Relaxed structures from a DFT study of these cases:
- the reaction Hf(CH3COO)3* + CH3COOH(g) → Hf(CH3COO)4* + H* (on O) at a top Hf atom (originally bonded to 5 O) on bare amorphous HfO2
- the reaction Hf(CH3COO)4* + 4 H* (on O) → Hf vacancy holding 4 H + Hf(CH3COO)4(g) at a top Hf atom (originally bonded to 5 O) on bare amorphous HfO2
- the reaction Hf* + 4 CH3COOH(g) → Hf vacancy holding 4 H + Hf(CH3COO)4(g) at a top Hf atom (originally bonded to 5 O) on bare amorphous HfO2
- a top Hf atom (originally bonded to 5 O) carrying 3 CH3COO (the surface has 3 H on its O atoms) on bare amorphous HfO2
- a top Hf atom (originally bonded to 5 O) carrying 4 CH3COO (the surface has 4 H on its O atoms) on bare amorphous HfO2

They can include metastable forms and reference structures, such as a clean host or a free molecule. Learned potentials proposed many of the starting structures, and made any amorphous part.

A slab (C8H22Hf28O67), relaxed in r2SCAN+rVV10 with the first 49 atoms held:
125
Lattice="11.0452 0 0 -0.3012 10.8186 0 0 0 30" pbc="T T F"
H 3.936 6.808 6
O 4.147 7.473 6.655
H 0.503 1.544 7.021
H 2.618 3.776 7.005
O 1.034 0.885 7.479
O 1.971 3.436 7.627
H 6.892 8.544 7.691
O 1.544 9.102 7.87
O 9.528 8.735 8.066
Hf 3.057 7.979 8.209
H 4.377 10.627 8.22
O 2.018 6.307 8.3
O 4.565 9.685 8.312
O 6.901 8.257 8.61
Hf -0.088 9.996 8.559
O 10.165 4.413 8.75
Hf 2.333 1.742 8.914
O 4.261 1.958 8.916
Hf 1.026 4.792 8.981
H 6.879 6.044 8.958
O 9.872 0.572 9.287
O 6.962 5.309 9.578
O 7.571 2.533 9.751
Hf 8.725 8.243 9.782
O 1.72 0.124 9.932
Hf 5.617 9.168 10.042
O 1.548 3.061 10.13
Hf 8.717 4.309 10.109
O 3.958 7.954 10.117
Hf 5.618 2.347 10.356
O 9.403 6.454 10.389
O 10.53 9.066 10.431
O 5.564 0.263 10.567
Hf 8.797 1.012 10.78
O 7.66 9.826 10.836
O 0.983 5.385 10.872
O 5.046 4.194 10.951
O 6.887 7.56 10.973
O 9.74 2.813 11.216
Hf 6.206 5.764 11.69
O 1.466 8.172 11.661
Hf 0.733 10.249 11.7
Hf -0.152 6.857 11.828
Hf 0.517 3.438 11.92
O 7.726 4.499 11.956
O 4.279 2.079 12.061
O 6.846 1.814 12.203
Hf 3.387 7.977 12.179
O 5.192 9.052 12.168
O 9.954 0.203 12.262
O 1.01 1.484 12.367
O 4.208 6.117 12.424
O 2.811 10.156 12.564
Hf 5.152 0.3 12.655
O 10.393 5.014 12.672
O 9.34 8.164 12.69
Hf 7.361 8.708 12.739
Hf 4.037 3.935 12.806
O 2.103 4.029 13.165
O 6.792 6.839 13.399
O 6.656 10.465 13.549
Hf 7.527 3.148 13.579
O 0.433 9.894 13.688
O 5.804 4.3 13.868
O 0.221 6.979 13.89
Hf 10.765 1.053 13.986
O 8.841 1.761 14.29
O 0.015 3.13 14.271
O 3.164 8.23 14.259
O 4.384 0.286 14.55
O 8.437 4.807 14.536
O 3.828 3.007 14.717
Hf 10.48 5.237 14.718
Hf 10.125 8.54 14.674
Hf 2.232 10.114 14.726
O 7.934 8.683 14.834
H 3.34 7.583 14.957
O 1.593 1.126 15.064
Hf 1.895 3.148 15.132
Hf 7.961 0.09 15.185
O 6.478 2.003 15.21
Hf 7.511 6.516 15.219
O 9.624 10.515 15.352
O 9.46 6.847 15.711
O 1.276 5.074 15.752
O 0.835 8.965 15.865
Hf 5.274 3.729 15.991
O 5.61 7.191 16.016
Hf 5.153 0.68 16.356
O 6.923 4.957 16.636
O 9.873 4.276 16.74
H 7.761 4.459 16.701
O 3.873 4.892 16.653
H 0.961 8.551 16.737
O 3.224 10.207 16.748
O 6.492 10.556 16.753
C 4.888 7.327 17.044
O 3.616 7.384 16.975
O 1.923 2.833 17.24
H 3.227 9.33 17.16
O 4.897 2.334 17.339
Hf 2.23 5.57 17.478
C 10.275 4.386 17.931
O 1.118 7.467 17.958
O 0.313 4.916 18.307
H 6.102 8.444 18.348
C 2.424 2.901 18.414
C 5.562 7.492 18.37
H 6.297 6.695 18.494
H 2.61 0.79 18.577
H 9.04 2.837 18.734
O 2.736 4.008 18.911
C 9.366 3.842 19.005
H 8.469 4.464 19.059
C 1.609 7.522 19.136
C 2.522 1.657 19.228
H 4.846 7.478 19.188
O 2.429 6.632 19.48
H 1.255 9.576 19.54
H 1.599 1.571 19.81
H 3.359 1.728 19.918
H 9.858 3.837 19.974
C 1.189 8.618 20.057
H 0.14 8.467 20.318
H 1.794 8.621 20.959

A slab (C8H22Hf28O67), relaxed in r2SCAN+rVV10 with the first 49 atoms held:
125
Lattice="11.0452 0 0 -0.3012 10.8186 0 0 0 30" pbc="T T F"
H 3.936 6.808 6
O 4.147 7.473 6.655
H 0.503 1.544 7.021
H 2.618 3.776 7.005
O 1.034 0.885 7.479
O 1.971 3.436 7.627
H 6.892 8.544 7.691
O 1.544 9.102 7.87
O 9.528 8.735 8.066
Hf 3.057 7.979 8.209
H 4.377 10.627 8.22
O 2.018 6.307 8.3
O 4.565 9.685 8.312
O 6.901 8.257 8.61
Hf -0.088 9.996 8.559
O 10.165 4.413 8.75
Hf 2.333 1.742 8.914
O 4.261 1.958 8.916
Hf 1.026 4.792 8.981
H 6.879 6.044 8.958
O 9.872 0.572 9.287
O 6.962 5.309 9.578
O 7.571 2.533 9.751
Hf 8.725 8.243 9.782
O 1.72 0.124 9.932
Hf 5.617 9.168 10.042
O 1.548 3.061 10.13
Hf 8.717 4.309 10.109
O 3.958 7.954 10.117
Hf 5.618 2.347 10.356
O 9.403 6.454 10.389
O 10.53 9.066 10.431
O 5.564 0.263 10.567
Hf 8.797 1.012 10.78
O 7.66 9.826 10.836
O 0.983 5.385 10.872
O 5.046 4.194 10.951
O 6.887 7.56 10.973
O 9.74 2.813 11.216
Hf 6.206 5.764 11.69
O 1.466 8.172 11.661
Hf 0.733 10.249 11.7
Hf -0.152 6.857 11.828
Hf 0.517 3.438 11.92
O 7.726 4.499 11.956
O 4.279 2.079 12.061
O 6.846 1.814 12.203
Hf 3.387 7.977 12.179
O 5.192 9.052 12.168
O 9.959 0.215 12.267
O 1.01 1.495 12.36
O 4.207 6.124 12.412
O 2.811 10.168 12.564
Hf 5.153 0.298 12.654
O 10.375 5.006 12.663
O 9.34 8.173 12.692
Hf 7.362 8.715 12.733
Hf 4.026 3.927 12.789
O 2.102 4.066 13.197
O 6.79 6.848 13.398
O 6.678 10.479 13.53
Hf 7.515 3.144 13.579
O 0.439 9.901 13.693
O 5.777 4.32 13.847
O 0.202 6.97 13.892
Hf 10.789 1.075 13.997
O 8.84 1.771 14.3
O 0.035 3.141 14.302
O 3.118 8.213 14.253
O 8.385 4.808 14.547
O 4.449 0.158 14.567
O 3.851 2.866 14.637
Hf 10.427 5.218 14.71
Hf 10.124 8.539 14.672
Hf 2.233 10.124 14.734
O 7.925 8.699 14.837
H 3.238 7.532 14.93
O 1.624 1.159 15.035
Hf 7.98 0.081 15.176
O 6.444 2.047 15.184
Hf 1.954 3.203 15.173
Hf 7.48 6.524 15.221
O 9.637 10.52 15.353
O 9.428 6.853 15.704
O 1.131 5.08 15.796
Hf 5.211 3.738 15.925
O 0.836 8.981 15.882
O 5.532 7.147 15.97
Hf 5.171 0.73 16.339
O 3.552 4.669 16.407
O 6.823 4.983 16.633
H 0.979 8.542 16.737
O 9.762 4.294 16.771
H 7.648 4.473 16.753
O 3.18 10.343 16.753
O 6.511 10.609 16.756
O 3.547 7.187 16.951
C 4.809 7.3 16.997
O 4.905 2.385 17.328
O 1.761 2.671 17.287
Hf 2.121 5.573 17.469
H 2.607 10.237 17.515
C 10.181 4.409 17.951
O 1.088 7.509 18.013
H 5.965 8.632 18.15
O 0.218 4.96 18.316
C 5.475 7.664 18.288
C 2.284 2.86 18.426
H 6.253 6.927 18.501
H 8.936 2.869 18.759
O 2.64 3.998 18.831
H 1.831 0.863 19.026
C 9.3 3.856 19.043
H 8.425 4.503 19.149
H 4.762 7.7 19.109
C 1.629 7.537 19.169
H 3.505 1.412 19.334
C 2.45 1.696 19.352
O 2.402 6.601 19.495
H 0.506 9.263 19.762
H 9.826 3.814 19.994
C 1.358 8.676 20.098
H 2.247 9.312 20.136
H 2.2 1.988 20.37
H 1.195 8.299 21.106

A slab (C8H22Hf28O67), relaxed in r2SCAN+rVV10 with the first 49 atoms held:
125
Lattice="11.0452 0 0 -0.3012 10.8186 0 0 0 30" pbc="T T F"
H 3.936 6.808 6
O 4.147 7.473 6.655
H 0.503 1.544 7.021
H 2.618 3.776 7.005
O 1.034 0.885 7.479
O 1.971 3.436 7.627
H 6.892 8.544 7.691
O 1.544 9.102 7.87
O 9.528 8.735 8.066
Hf 3.057 7.979 8.209
H 4.377 10.627 8.22
O 2.018 6.307 8.3
O 4.565 9.685 8.312
O 6.901 8.257 8.61
Hf -0.088 9.996 8.559
O 10.165 4.413 8.75
Hf 2.333 1.742 8.914
O 4.261 1.958 8.916
Hf 1.026 4.792 8.981
H 6.879 6.044 8.958
O 9.872 0.572 9.287
O 6.962 5.309 9.578
O 7.571 2.533 9.751
Hf 8.725 8.243 9.782
O 1.72 0.124 9.932
Hf 5.617 9.168 10.042
O 1.548 3.061 10.13
Hf 8.717 4.309 10.109
O 3.958 7.954 10.117
Hf 5.618 2.347 10.356
O 9.403 6.454 10.389
O 10.53 9.066 10.431
O 5.564 0.263 10.567
Hf 8.797 1.012 10.78
O 7.66 9.826 10.836
O 0.983 5.385 10.872
O 5.046 4.194 10.951
O 6.887 7.56 10.973
O 9.74 2.813 11.216
Hf 6.206 5.764 11.69
O 1.466 8.172 11.661
Hf 0.733 10.249 11.7
Hf -0.152 6.857 11.828
Hf 0.517 3.438 11.92
O 7.726 4.499 11.956
O 4.279 2.079 12.061
O 6.846 1.814 12.203
Hf 3.387 7.977 12.179
O 5.192 9.052 12.168
O 9.935 0.181 12.282
O 0.978 1.478 12.358
O 4.183 6.11 12.419
O 2.822 10.17 12.569
Hf 5.156 0.301 12.657
O 10.394 5.012 12.68
O 9.352 8.143 12.683
Hf 7.359 8.712 12.74
Hf 4.029 3.958 12.798
O 2.078 3.975 13.159
O 6.79 6.847 13.392
Hf 7.53 3.152 13.584
O 6.625 10.463 13.585
O 0.455 9.875 13.691
O 5.816 4.298 13.788
O 0.248 6.961 13.897
Hf 10.752 1.037 13.988
O 3.159 8.237 14.229
O 8.809 1.703 14.311
O -0.032 3.127 14.315
O 4.379 0.375 14.566
O 8.462 4.765 14.568
Hf 10.473 5.242 14.721
Hf 10.143 8.53 14.659
Hf 2.268 10.111 14.717
O 3.789 3.332 14.845
O 7.999 8.739 14.795
H 3.355 7.585 14.926
O 1.628 1.115 14.99
Hf 1.848 3.124 15.135
Hf 8.017 0.005 15.204
Hf 7.483 6.474 15.232
O 6.422 2.143 15.251
O 9.697 10.504 15.401
O 9.445 6.858 15.672
O 1.368 5.058 15.784
O 5.711 7.672 15.882
O 0.888 8.878 15.889
Hf 5.367 3.76 16.034
Hf 5.18 0.711 16.381
O 6.561 5.245 16.484
O 3.714 6.974 16.51
O 3.263 10.203 16.706
C 4.905 7.374 16.787
H 0.928 8.785 16.846
O 6.551 10.64 16.78
O 10.02 4.546 16.902
O 1.571 2.556 17.181
O 4.925 2.331 17.399
O 3.789 4.621 17.403
H 2.883 9.651 17.403
Hf 2.117 5.871 17.451
C 10.154 5.367 17.834
O 0.075 6.212 17.924
H 3.746 3.824 17.951
C 5.303 7.522 18.222
O 1.997 8.054 18.244
C 1.283 3.004 18.322
H 6.363 7.744 18.295
H 8.202 4.966 18.613
O 1.507 4.19 18.687
H 4.743 8.353 18.658
H 5.054 6.615 18.772
C 9.15 5.381 18.947
H 10.601 2.052 19.043
H 1.005 1.062 19.153
C 0.622 2.072 19.289
H 9.026 6.395 19.327
C 2.284 7.665 19.427
O 2.567 6.452 19.608
H 9.547 4.774 19.766
H 2.671 9.6 20.24
H 0.743 2.414 20.313
C 2.261 8.641 20.557
H 1.219 8.806 20.84
H 2.803 8.252 21.414

A slab (C8H22Hf28O67), relaxed in r2SCAN+rVV10 with the first 49 atoms held:
125
Lattice="11.0452 0 0 -0.3012 10.8186 0 0 0 30" pbc="T T F"
H 3.936 6.808 6
O 4.147 7.473 6.655
H 0.503 1.544 7.021
H 2.618 3.776 7.005
O 1.034 0.885 7.479
O 1.971 3.436 7.627
H 6.892 8.544 7.691
O 1.544 9.102 7.87
O 9.528 8.735 8.066
Hf 3.057 7.979 8.209
H 4.377 10.627 8.22
O 2.018 6.307 8.3
O 4.565 9.685 8.312
O 6.901 8.257 8.61
Hf -0.088 9.996 8.559
O 10.165 4.413 8.75
Hf 2.333 1.742 8.914
O 4.261 1.958 8.916
Hf 1.026 4.792 8.981
H 6.879 6.044 8.958
O 9.872 0.572 9.287
O 6.962 5.309 9.578
O 7.571 2.533 9.751
Hf 8.725 8.243 9.782
O 1.72 0.124 9.932
Hf 5.617 9.168 10.042
O 1.548 3.061 10.13
Hf 8.717 4.309 10.109
O 3.958 7.954 10.117
Hf 5.618 2.347 10.356
O 9.403 6.454 10.389
O 10.53 9.066 10.431
O 5.564 0.263 10.567
Hf 8.797 1.012 10.78
O 7.66 9.826 10.836
O 0.983 5.385 10.872
O 5.046 4.194 10.951
O 6.887 7.56 10.973
O 9.74 2.813 11.216
Hf 6.206 5.764 11.69
O 1.466 8.172 11.661
Hf 0.733 10.249 11.7
Hf -0.152 6.857 11.828
Hf 0.517 3.438 11.92
O 7.726 4.499 11.956
O 4.279 2.079 12.061
O 6.846 1.814 12.203
Hf 3.387 7.977 12.179
O 5.192 9.052 12.168
O 9.937 0.178 12.281
O 0.98 1.476 12.365
O 4.181 6.11 12.419
O 2.824 10.177 12.568
Hf 5.157 0.299 12.656
O 10.389 5.014 12.673
O 9.354 8.144 12.69
Hf 7.362 8.713 12.74
Hf 4.029 3.958 12.796
O 2.08 3.966 13.152
O 6.787 6.85 13.388
Hf 7.53 3.148 13.587
O 6.629 10.461 13.588
O 0.461 9.873 13.7
O 5.814 4.302 13.783
O 0.249 6.964 13.897
Hf 10.748 1.03 13.989
O 3.131 8.241 14.22
O 8.805 1.692 14.317
O -0.039 3.123 14.298
O 4.386 0.376 14.563
O 8.448 4.768 14.563
Hf 10.459 5.239 14.708
Hf 10.152 8.524 14.67
Hf 2.275 10.114 14.729
O 7.999 8.733 14.803
O 3.78 3.35 14.854
H 3.311 7.588 14.923
O 1.61 1.113 15.017
Hf 1.84 3.12 15.125
O 6.42 2.163 15.248
Hf 7.474 6.485 15.231
Hf 7.715 10.813 15.213
O 9.703 10.493 15.412
O 1.361 5.071 15.723
O 9.439 6.848 15.669
O 5.674 7.67 15.854
O 0.919 8.815 15.942
Hf 5.376 3.78 16.022
Hf 5.165 0.734 16.386
O 6.564 5.263 16.49
O 3.655 7.023 16.461
O 3.238 10.264 16.71
C 4.838 7.451 16.753
O 6.535 10.65 16.776
O 10.036 4.498 16.869
H 0.831 9.082 16.867
O 1.631 2.652 17.206
O 4.923 2.367 17.396
O 3.821 4.68 17.418
Hf 2.115 5.86 17.38
H 2.737 9.941 17.489
C 10.134 5.358 17.773
O 0.055 6.196 17.872
H 3.797 3.872 17.952
C 5.197 7.685 18.182
H 6.155 8.194 18.241
C 1.396 3.065 18.372
H 8.138 5.026 18.468
O 1.597 4.263 18.737
H 5.254 6.709 18.673
H 4.42 8.261 18.681
C 9.082 5.418 18.841
O 1.627 9.418 18.768
O 2.242 7.281 18.87
H 10.843 1.914 19.092
H 8.969 6.44 19.2
H 1.355 1.13 19.265
C 1.63 8.322 19.339
C 0.844 2.089 19.359
H 9.418 4.806 19.684
H 0.899 2.475 20.373
H 0.176 7.336 20.519
C 0.927 8.117 20.649
H 0.463 9.038 20.989
H 1.642 7.753 21.389

A slab (C8H22Hf28O67), relaxed in r2SCAN+rVV10 with the first 49 atoms held:
125
Lattice="11.0452 0 0 -0.3012 10.8186 0 0 0 30" pbc="T T F"
H 3.936 6.808 6
O 4.147 7.473 6.655
H 0.503 1.544 7.021
H 2.618 3.776 7.005
O 1.034 0.885 7.479
O 1.971 3.436 7.627
H 6.892 8.544 7.691
O 1.544 9.102 7.87
O 9.528 8.735 8.066
Hf 3.057 7.979 8.209
H 4.377 10.627 8.22
O 2.018 6.307 8.3
O 4.565 9.685 8.312
O 6.901 8.257 8.61
Hf -0.088 9.996 8.559
O 10.165 4.413 8.75
Hf 2.333 1.742 8.914
O 4.261 1.958 8.916
Hf 1.026 4.792 8.981
H 6.879 6.044 8.958
O 9.872 0.572 9.287
O 6.962 5.309 9.578
O 7.571 2.533 9.751
Hf 8.725 8.243 9.782
O 1.72 0.124 9.932
Hf 5.617 9.168 10.042
O 1.548 3.061 10.13
Hf 8.717 4.309 10.109
O 3.958 7.954 10.117
Hf 5.618 2.347 10.356
O 9.403 6.454 10.389
O 10.53 9.066 10.431
O 5.564 0.263 10.567
Hf 8.797 1.012 10.78
O 7.66 9.826 10.836
O 0.983 5.385 10.872
O 5.046 4.194 10.951
O 6.887 7.56 10.973
O 9.74 2.813 11.216
Hf 6.206 5.764 11.69
O 1.466 8.172 11.661
Hf 0.733 10.249 11.7
Hf -0.152 6.857 11.828
Hf 0.517 3.438 11.92
O 7.726 4.499 11.956
O 4.279 2.079 12.061
O 6.846 1.814 12.203
Hf 3.387 7.977 12.179
O 5.192 9.052 12.168
O 10.01 0.2 12.243
O 1.041 1.493 12.38
O 4.195 6.135 12.399
Hf 5.217 0.328 12.646
O 10.361 5.007 12.643
O 2.795 10.172 12.559
O 9.3 8.178 12.683
Hf 4.025 3.923 12.787
Hf 7.309 8.72 12.776
O 2.096 4.072 13.179
O 6.749 6.852 13.422
Hf 7.516 3.152 13.58
O 6.671 10.501 13.601
O 0.463 9.866 13.726
O 5.775 4.33 13.793
O 0.166 6.992 13.87
Hf 10.804 1.066 13.99
O 8.865 1.763 14.218
O 0.043 3.136 14.28
O 3.182 8.235 14.292
O 4.395 0.286 14.5
O 8.383 4.785 14.561
Hf 10.025 8.527 14.604
O 3.846 2.894 14.652
Hf 10.398 5.215 14.669
Hf 2.29 10.168 14.662
H 3.849 7.797 14.853
O 7.917 8.712 14.857
O 1.632 1.162 15.099
O 6.454 2.096 15.158
Hf 1.968 3.24 15.152
Hf 7.994 0.177 15.273
Hf 7.448 6.488 15.273
O 9.654 10.499 15.34
O 1.16 5.168 15.645
O 9.433 6.843 15.71
Hf 5.264 3.893 15.921
O 5.405 7.496 15.884
O 0.833 8.853 16.004
O 3.574 4.905 16.21
Hf 5.104 0.86 16.291
O 6.585 5.226 16.532
O 9.973 4.16 16.723
O 3.194 10.312 16.715
O 6.355 10.635 16.729
H 9.067 2.514 16.764
O 8.68 1.642 17.007
C 4.962 7.488 17.054
Hf 2.147 5.856 17.181
H 3.314 9.484 17.199
O 4.937 2.516 17.329
O 1.902 2.932 17.33
O 3.709 7.37 17.32
C 0.805 8.758 17.286
H 7.887 1.842 17.519
H 0.932 0.015 17.675
C 10.288 4.587 17.87
O 1.223 7.734 17.865
H 6.861 8.006 17.916
H 10.205 9.925 17.903
O 0.252 5.303 18.141
C 0.241 9.895 18.071
C 5.876 7.663 18.229
C 2.441 3.274 18.423
H 8.348 4.377 18.723
O 2.694 4.488 18.707
H 5.963 6.701 18.737
H 5.45 8.385 18.925
H 2.79 1.256 19.002
C 9.386 4.205 19.014
H 0.449 9.781 19.131
H 9.503 3.135 19.208
C 2.706 2.237 19.462
H 9.637 4.76 19.914
H 3.608 2.488 20.015
H 1.863 2.235 20.16
